Relaxed structures: Fm-3m TiN(100) on P4/nmm TaMoN(001)

1 cell of TiN(100) on 1 of TaMoN(001), with [01-1] along [100]; the film is strained by +2.6% and +2.6% in the plane and −0.8% along its normal. The learned potential PET-MAD placed the film on the substrate, for up to three pairs of terminations. DFT then relaxed up to 6 Å on each side of the interface, with the rest of the substrate held and the rest of the film rigid, and the same atoms of each slab alone.

The interface (4 Mo, 10 N, 4 Ta and 6 Ti atoms), relaxed in r2SCAN+rVV10:
24
Lattice="3.0719 0 0 0 3.0719 0 0 0 40.32" pbc="T T F"
N 3.069 1.529 7.109
Ta 1.534 3.066 7.472
Mo 3.067 1.532 9.303
Mo 1.53 3.068 10.789
Ta 0 1.536 12.625
N 1.536 0 12.963
N 0 1.536 14.88
Ta 1.536 0 15.218
Mo 3.071 1.536 17.061
Mo 1.535 0.001 18.562
Ta 0 1.538 20.47
N 1.536 0.002 20.687
N 3.071 1.538 22.686
Ti 1.536 0.002 22.804
N 1.536 0.002 24.819
Ti 3.071 1.538 24.85
Ti 1.536 0.002 26.892
N 0 1.538 26.92
N 1.537 0.002 28.975
Ti 3.07 1.538 28.999
Ti 1.536 0.001 31.064
N 0.002 1.537 31.084
Ti 0.002 1.536 33.04
N 1.54 0.002 33.197

The strained slab of Fm-3m TiN(100) alone (6 N and 6 Ti atoms), relaxed in r2SCAN+rVV10:
12
Lattice="3.0719 0 0 0 3.0719 0 0 0 24" pbc="T T F"
N 3.071 1.541 6.769
Ti 1.535 0.005 6.92
N 1.535 0.005 8.865
Ti 3.071 1.541 8.923
Ti 1.535 0.005 10.956
N 3.071 1.541 10.99
N 1.537 0.005 13.034
Ti 3.07 1.542 13.058
Ti 1.536 0.004 15.123
N 0.001 1.54 15.143
Ti 0.002 1.539 17.099
N 1.54 0.005 17.256
